Relaxed structures from a DFT study of these cases:
- the etch step (*Ge)2(*SiH)GeH + H2O2(g) → (*Ge)2GeH(OH) + *SiH(OH) (H2O2 breaking the Ge-Si dimer bond) on Si0.5Ge0.5(100)-(2×1), with one H on each dimer atom
- the etch step H2O2(g) → H2O (near the surface, with no covalent bond to it) + O (on its neighbour Si and the site's own Ge), with the surface's Si-Ge (the named bond) parted (the first reaction of H2O2 near the Ge-Si dimer bond of (*Ge)2(*SiH)GeH) on Si0.5Ge0.5(100)-(2×1), with one H on each dimer atom

They can include metastable forms and reference structures, such as a clean host or a free molecule. Learned potentials proposed many of the starting structures, and made any amorphous part.

A slab (Ge28H26O2Si28), relaxed in r2SCAN+rVV10 with the first 32 atoms held:
84
Lattice="11.0667 0 0 0 11.0667 0 0 0 25" pbc="T T F"
H 3.598 0.842 6.015
H 9.121 0.841 6.005
H 4.704 1.916 6.021
H 10.257 1.954 6.036
H 0.807 3.582 6.037
H 6.372 3.599 6.016
H 1.93 4.685 6.029
H 7.483 4.721 6.046
H 9.133 6.326 6.044
H 3.584 6.371 6
H 4.724 7.489 6.036
H 10.237 7.505 6.044
H 0.831 9.102 6.049
H 6.342 9.119 6.042
H 1.928 10.234 6.016
H 7.467 10.225 6.018
Ge 2.767 0 6.959
Ge 8.3 0 6.959
Si 0 2.767 6.959
Ge 5.533 2.767 6.959
Ge 2.767 5.533 6.959
Si 8.3 5.533 6.959
Si 0 8.3 6.959
Si 5.533 8.3 6.959
Si 1.383 1.383 8.343
Ge 6.917 1.383 8.343
Si 4.15 4.15 8.343
Ge 9.683 4.15 8.343
Si 1.383 6.917 8.343
Si 6.917 6.917 8.343
Ge 4.15 9.683 8.343
Ge 9.683 9.683 8.343
Si 5.542 -0.001 9.714
Si 2.745 2.799 9.673
Si 0.033 5.519 9.704
Ge 5.528 5.539 9.724
Ge 2.753 8.279 9.74
Si 8.266 8.282 9.687
Ge 11.065 0.045 9.759
Ge 8.334 2.739 9.787
Ge 4.148 1.413 11.032
Ge 9.638 6.873 11.034
Si 1.375 4.13 11.088
Si 6.934 4.164 11.057
Si 1.396 9.703 11.054
Ge 6.902 9.661 11.118
Si 9.716 1.396 11.229
Ge 4.155 6.923 11.227
Ge 5.571 2.831 12.436
Si 8.227 5.509 12.426
Ge 11.05 8.321 12.361
Si 2.772 11.064 12.355
Si 0.073 2.772 12.537
Ge 2.707 5.473 12.59
Si 5.549 8.335 12.609
Ge 8.33 11.018 12.593
Si 1.462 1.294 13.815
Ge 9.695 4.231 13.84
Si 4.08 9.777 13.828
Ge 6.834 1.376 13.924
Si 6.946 6.875 13.865
Ge 1.283 6.979 13.915
Si 9.776 9.602 13.904
Ge 4.206 4.123 13.976
Si 4.976 0.455 15.12
Ge 3.252 2.194 15.147
Si 10.526 6.061 15.149
Ge 8.789 7.788 15.127
Ge 2.26 8.874 15.105
Si 0.511 10.589 15.053
Ge 8.512 2.597 15.194
Si 5.406 5.753 15.274
H 4.379 6.781 15.608
H 9.524 1.569 15.745
H 5.33 0.042 16.51
H 10.871 5.66 16.543
H 0.184 10.984 16.455
H 2.821 2.506 16.588
H 8.391 8.168 16.56
H 2.649 8.547 16.555
O 7.916 3.437 16.703
H 6.715 4.562 16.705
O 5.987 5.227 16.699
H 7.795 2.817 17.428

A slab (Ge28H26O2Si28), relaxed in r2SCAN+rVV10 with the first 32 atoms held:
84
Lattice="11.0667 0 0 0 11.0667 0 0 0 25" pbc="T T F"
H 3.598 0.842 6.015
H 9.121 0.841 6.005
H 4.704 1.916 6.021
H 10.257 1.954 6.036
H 0.807 3.582 6.037
H 6.372 3.599 6.016
H 1.93 4.685 6.029
H 7.483 4.721 6.046
H 9.133 6.326 6.044
H 3.584 6.371 6
H 4.724 7.489 6.036
H 10.237 7.505 6.044
H 0.831 9.102 6.049
H 6.342 9.119 6.042
H 1.928 10.234 6.016
H 7.467 10.225 6.018
Ge 2.767 0 6.959
Ge 8.3 0 6.959
Si 0 2.767 6.959
Ge 5.533 2.767 6.959
Ge 2.767 5.533 6.959
Si 8.3 5.533 6.959
Si 0 8.3 6.959
Si 5.533 8.3 6.959
Si 1.383 1.383 8.343
Ge 6.917 1.383 8.343
Si 4.15 4.15 8.343
Ge 9.683 4.15 8.343
Si 1.383 6.917 8.343
Si 6.917 6.917 8.343
Ge 4.15 9.683 8.343
Ge 9.683 9.683 8.343
Si 2.726 2.807 9.675
Si 0.052 5.512 9.702
Ge 5.533 5.533 9.721
Ge 2.754 8.277 9.741
Si 8.258 8.304 9.687
Si 5.549 11.048 9.715
Ge 11.063 0.046 9.76
Ge 8.331 2.741 9.786
Ge 4.12 1.385 10.987
Ge 9.666 6.901 10.982
Si 1.37 4.128 11.135
Si 6.932 4.162 11.061
Si 1.395 9.701 11.053
Si 9.713 1.399 11.228
Ge 4.163 6.918 11.222
Ge 6.905 9.667 11.169
Ge 5.534 2.777 12.373
Si 8.28 5.546 12.351
Ge 11.053 8.325 12.36
Si 2.766 11.057 12.352
Si 0.038 2.763 12.575
Ge 2.733 5.489 12.619
Si 5.538 8.305 12.64
Ge 8.34 11.058 12.638
Si 1.458 1.288 13.818
Ge 9.64 4.244 13.839
Si 6.99 6.836 13.841
Si 4.079 9.775 13.833
Ge 6.83 1.438 13.942
Ge 1.288 6.988 13.924
Si 9.782 9.606 13.911
Ge 4.225 4.074 13.962
Si 4.979 0.464 15.102
Ge 7.785 3.335 15.146
Si 6.064 5.084 15.12
Si 10.526 6.052 15.13
Ge 8.799 7.78 15.117
Ge 2.264 8.879 15.121
Si 0.509 10.594 15.068
Ge 3.244 2.182 15.156
H 5.325 0.004 16.487
H 5.74 5.514 16.51
H 10.861 5.647 16.527
H 8.375 8.148 16.548
H 0.164 11.005 16.461
H 2.805 2.503 16.589
H 8.228 2.998 16.587
H 2.666 8.54 16.566
O 5.487 2.773 17.51
H 6.402 2.858 17.813
H 4.873 1.07 18.02
O 4.94 1.895 18.526

A slab (Ge28H26O2Si28), relaxed in r2SCAN+rVV10 with the first 32 atoms held:
84
Lattice="11.0667 0 0 0 11.0667 0 0 0 25" pbc="T T F"
H 3.598 0.842 6.015
H 9.121 0.841 6.005
H 4.704 1.916 6.021
H 10.257 1.954 6.036
H 0.807 3.582 6.037
H 6.372 3.599 6.016
H 1.93 4.685 6.029
H 7.483 4.721 6.046
H 9.133 6.326 6.044
H 3.584 6.371 6
H 4.724 7.489 6.036
H 10.237 7.505 6.044
H 0.831 9.102 6.049
H 6.342 9.119 6.042
H 1.928 10.234 6.016
H 7.467 10.225 6.018
Ge 2.767 0 6.959
Ge 8.3 0 6.959
Si 0 2.767 6.959
Ge 5.533 2.767 6.959
Ge 2.767 5.533 6.959
Si 8.3 5.533 6.959
Si 0 8.3 6.959
Si 5.533 8.3 6.959
Si 1.383 1.383 8.343
Ge 6.917 1.383 8.343
Si 4.15 4.15 8.343
Ge 9.683 4.15 8.343
Si 1.383 6.917 8.343
Si 6.917 6.917 8.343
Ge 4.15 9.683 8.343
Ge 9.683 9.683 8.343
Si 2.726 2.807 9.675
Si 0.051 5.513 9.703
Ge 5.534 5.532 9.721
Ge 2.755 8.276 9.741
Si 8.258 8.304 9.688
Si 5.55 11.048 9.715
Ge 11.063 0.046 9.76
Ge 8.33 2.741 9.786
Ge 4.121 1.387 10.988
Ge 9.664 6.9 10.983
Si 1.371 4.128 11.134
Si 6.933 4.163 11.062
Si 1.395 9.7 11.051
Si 9.712 1.398 11.228
Ge 4.164 6.918 11.221
Ge 6.905 9.667 11.171
Si 2.769 11.054 12.35
Ge 5.536 2.777 12.375
Si 8.28 5.545 12.355
Ge 11.052 8.325 12.359
Si 0.034 2.767 12.572
Ge 2.733 5.491 12.619
Si 5.54 8.302 12.64
Ge 8.337 11.061 12.639
Si 1.45 1.284 13.807
Ge 9.631 4.236 13.845
Si 6.988 6.833 13.845
Si 4.081 9.772 13.833
Ge 6.834 1.445 13.946
Ge 1.285 6.987 13.923
Si 9.779 9.606 13.909
Ge 4.236 4.086 13.963
Si 4.992 0.453 15.107
Ge 3.256 2.169 15.121
Si 6.076 5.081 15.138
Si 10.523 6.049 15.128
Ge 8.798 7.78 15.117
Ge 2.262 8.879 15.118
Si 0.508 10.593 15.064
Ge 7.787 3.332 15.171
H 5.325 0.026 16.5
H 5.732 5.517 16.519
H 10.862 5.651 16.526
H 8.377 8.151 16.548
H 0.168 11.01 16.458
H 2.766 2.483 16.555
H 8.236 2.984 16.597
H 2.653 8.546 16.566
O 5.552 2.857 17.513
H 3.752 3.292 17.84
H 5.731 2.035 17.992
O 4.551 3.465 18.366

A slab (Ge28H26O2Si28), relaxed in r2SCAN+rVV10 with the first 32 atoms held:
84
Lattice="11.0667 0 0 0 11.0667 0 0 0 25" pbc="T T F"
H 3.598 0.842 6.015
H 9.121 0.841 6.005
H 4.704 1.916 6.021
H 10.257 1.954 6.036
H 0.807 3.582 6.037
H 6.372 3.599 6.016
H 1.93 4.685 6.029
H 7.483 4.721 6.046
H 9.133 6.326 6.044
H 3.584 6.371 6
H 4.724 7.489 6.036
H 10.237 7.505 6.044
H 0.831 9.102 6.049
H 6.342 9.119 6.042
H 1.928 10.234 6.016
H 7.467 10.225 6.018
Ge 2.767 0 6.959
Ge 8.3 0 6.959
Si 0 2.767 6.959
Ge 5.533 2.767 6.959
Ge 2.767 5.533 6.959
Si 8.3 5.533 6.959
Si 0 8.3 6.959
Si 5.533 8.3 6.959
Si 1.383 1.383 8.343
Ge 6.917 1.383 8.343
Si 4.15 4.15 8.343
Ge 9.683 4.15 8.343
Si 1.383 6.917 8.343
Si 6.917 6.917 8.343
Ge 4.15 9.683 8.343
Ge 9.683 9.683 8.343
Si 5.542 -0.001 9.714
Si 2.745 2.799 9.673
Si 0.033 5.519 9.704
Ge 5.528 5.539 9.724
Ge 2.753 8.279 9.74
Si 8.266 8.283 9.687
Ge 11.065 0.045 9.758
Ge 8.334 2.738 9.787
Ge 4.148 1.414 11.032
Ge 9.638 6.873 11.034
Si 1.375 4.13 11.088
Si 6.934 4.164 11.057
Si 1.396 9.703 11.054
Ge 6.902 9.661 11.119
Si 9.716 1.395 11.228
Ge 4.155 6.923 11.227
Ge 5.571 2.831 12.437
Si 8.227 5.509 12.426
Ge 11.05 8.321 12.361
Si 2.772 11.064 12.355
Si 0.073 2.772 12.536
Ge 2.707 5.473 12.589
Si 5.548 8.335 12.609
Ge 8.329 11.019 12.593
Si 1.462 1.294 13.814
Ge 9.695 4.231 13.839
Si 4.08 9.777 13.828
Ge 6.834 1.377 13.926
Si 6.946 6.874 13.865
Ge 1.283 6.979 13.915
Si 9.775 9.602 13.904
Ge 4.205 4.122 13.976
Si 4.975 0.455 15.12
Ge 3.251 2.194 15.146
Si 10.525 6.06 15.149
Ge 8.789 7.787 15.126
Ge 2.26 8.874 15.105
Si 0.51 10.589 15.052
Ge 8.511 2.6 15.196
Si 5.402 5.756 15.274
H 4.373 6.785 15.599
H 9.521 1.576 15.758
H 5.328 0.041 16.511
H 10.87 5.659 16.543
H 0.184 10.984 16.454
H 2.819 2.506 16.587
H 8.391 8.167 16.559
H 2.649 8.548 16.555
O 7.906 3.447 16.697
H 6.698 4.565 16.713
O 5.974 5.235 16.704
H 7.859 2.849 17.449

A slab (Ge28H26O2Si28), relaxed in r2SCAN+rVV10 with the first 32 atoms held:
84
Lattice="11.0667 0 0 0 11.0667 0 0 0 25" pbc="T T F"
H 3.598 0.842 6.015
H 9.121 0.841 6.005
H 4.704 1.916 6.021
H 10.257 1.954 6.036
H 0.807 3.582 6.037
H 6.372 3.599 6.016
H 1.93 4.685 6.029
H 7.483 4.721 6.046
H 9.133 6.326 6.044
H 3.584 6.371 6
H 4.724 7.489 6.036
H 10.237 7.505 6.044
H 0.831 9.102 6.049
H 6.342 9.119 6.042
H 1.928 10.234 6.016
H 7.467 10.225 6.018
Ge 2.767 0 6.959
Ge 8.3 0 6.959
Si 0 2.767 6.959
Ge 5.533 2.767 6.959
Ge 2.767 5.533 6.959
Si 8.3 5.533 6.959
Si 0 8.3 6.959
Si 5.533 8.3 6.959
Si 1.383 1.383 8.343
Ge 6.917 1.383 8.343
Si 4.15 4.15 8.343
Ge 9.683 4.15 8.343
Si 1.383 6.917 8.343
Si 6.917 6.917 8.343
Ge 4.15 9.683 8.343
Ge 9.683 9.683 8.343
Si 2.746 2.799 9.674
Si 0.033 5.518 9.704
Ge 5.529 5.537 9.723
Ge 2.751 8.281 9.74
Si 8.267 8.282 9.688
Si 5.542 11.065 9.713
Ge 11.063 0.048 9.759
Ge 8.335 2.738 9.788
Ge 4.149 1.413 11.032
Ge 9.639 6.872 11.034
Si 1.37 4.125 11.088
Si 6.934 4.164 11.057
Si 1.395 9.705 11.054
Ge 6.908 9.666 11.119
Si 9.716 1.396 11.234
Ge 4.155 6.923 11.222
Ge 5.585 2.817 12.438
Si 8.239 5.496 12.427
Ge 11.048 8.324 12.36
Si 2.771 11.066 12.355
Si 0.065 2.779 12.546
Ge 2.698 5.479 12.581
Si 5.544 8.342 12.601
Ge 8.323 11.028 12.602
Si 1.458 1.294 13.815
Si 6.966 6.891 13.844
Si 4.081 9.782 13.827
Ge 9.674 4.21 13.864
Ge 1.279 6.98 13.915
Si 9.776 9.608 13.902
Ge 6.852 1.394 13.952
Ge 4.19 4.105 13.952
Si 4.988 0.452 15.12
Ge 3.254 2.181 15.148
Si 10.525 6.051 15.142
Ge 8.8 7.789 15.13
Ge 2.261 8.875 15.1
Si 0.512 10.589 15.057
Si 5.398 5.763 15.188
Ge 8.517 2.585 15.283
H 4.375 6.772 15.599
H 9.567 1.534 15.683
H 5.321 0.031 16.511
H 10.873 5.67 16.541
H 2.654 8.542 16.549
H 0.191 10.977 16.461
H 2.824 2.516 16.587
O 6.111 5.204 16.592
H 8.383 8.166 16.558
H 7.362 3.937 16.766
O 8.004 3.213 16.86
H 5.545 5.167 17.369
